Relaxed structures from a DFT study of the aqueous cleavage of the Si-Si bond of SiH3-SiH3 (a cluster model of silicon) by water (helped by NH3); 3 further explicit waters

They can include metastable forms and fragments. Learned potentials proposed many of the starting structures.

The reactants' complex (17 H, 1 N, 4 O and 2 Si atoms, singlet), relaxed in B3LYP-D4 in a continuum of water:
24
pbc="F F F"
Si -1.359 1.787 0.023
Si -1.846 0.709 -2.005
O 2.109 0.39 -1.017
N -1.714 -2.327 0.311
O 1.656 -0.308 2.613
O 0.928 -1.703 0.279
O 2.465 2.005 1.168
H -0.351 2.856 -0.195
H -0.836 0.828 1.026
H -2.595 2.413 0.567
H -2.332 1.699 -3.002
H -2.899 -0.322 -1.816
H -0.631 0.051 -2.553
H 1.615 -0.377 -0.633
H 1.587 0.682 -1.778
H -1.858 -3.203 0.82
H -2.141 -2.451 -0.609
H -2.264 -1.614 0.796
H 1.963 0.533 2.212
H 1.392 -0.849 1.836
H 1.397 -2.538 0.13
H -0.06 -1.937 0.263
H 2.358 1.504 0.322
H 3.417 2.171 1.242

The products' complex (17 H, 1 N, 4 O and 2 Si atoms, singlet), relaxed in B3LYP-D4 in a continuum of water:
24
pbc="F F F"
Si -0.495 -2.138 1.321
Si -1.592 1.998 1.513
O 0.933 2.166 -1.56
N -0.733 -0.135 -1.918
O 1.913 0.674 0.505
O 2.084 -2.616 -1.439
O 0.332 -1.4 0.147
H -0.023 -3.538 1.558
H -0.386 -1.429 2.633
H -1.956 -2.233 1.015
H -2.731 2.427 2.362
H -0.433 1.663 2.374
H -1.223 3.1 0.59
H 1.32 1.717 -0.763
H -1.988 0.807 0.726
H 2.934 -2.196 -1.244
H -1.738 0.035 -1.817
H -0.566 -0.638 -2.794
H 1.306 -0.127 0.438
H 1.748 1.046 1.384
H 1.436 -2.177 -0.816
H -0.361 -0.704 -1.077
H 0.444 2.925 -1.207
H -0.224 0.774 -1.93

An intermediate (17 H, 1 N, 4 O and 2 Si atoms, singlet), relaxed in B3LYP-D4 in a continuum of water:
24
pbc="F F F"
Si 0.016 -1.949 0.55
Si 2.363 -1.798 0.592
O -1.797 1.263 -2.219
N -2.417 1.05 0.531
O 1.157 1.753 0.527
O -0.261 -0.277 1.477
O 0.933 1.166 -2.111
H 0.193 -3.299 -0.254
H -0.692 -2.646 1.672
H -0.737 -1.309 -0.573
H 2.951 -3.073 1.105
H 2.996 -0.701 1.384
H 2.88 -1.651 -0.803
H -3.289 0.529 0.668
H -2.032 2.105 -2.635
H -2.235 1.165 -0.494
H -1.603 0.521 0.977
H -2.514 1.973 0.967
H 2.058 1.697 0.878
H 0.661 0.985 0.944
H -0.157 -0.355 2.438
H 1.087 1.362 -1.149
H -0.805 1.233 -2.236
H 1.246 0.257 -2.236

An intermediate (17 H, 1 N, 4 O and 2 Si atoms, singlet), relaxed in B3LYP-D4 in a continuum of water:
24
pbc="F F F"
Si 1.02 2.189 2.19
Si 2.093 0.005 -1.303
O 0.356 1.078 1.151
N -1.626 -0.725 -2.042
O -2.023 1.376 -0.218
O -0.242 -2.631 -0.498
O -0.72 -1.363 1.893
H -0.018 2.517 3.194
H 2.214 1.632 2.875
H 1.421 3.422 1.466
H 1.44 0.101 -2.678
H 2.284 -1.514 -1.293
H 3.509 0.38 -1.712
H -2.752 1.201 0.397
H 0.966 0.763 0.354
H -1.136 -1.491 -1.514
H -2.501 -1.079 -2.442
H -1.019 -0.396 -2.801
H -1.826 0.069 -1.385
H -1.205 1.315 0.331
H 0.686 -2.425 -0.71
H -0.385 -2.233 0.398
H -0.211 -1.715 2.638
H -0.325 -0.478 1.71
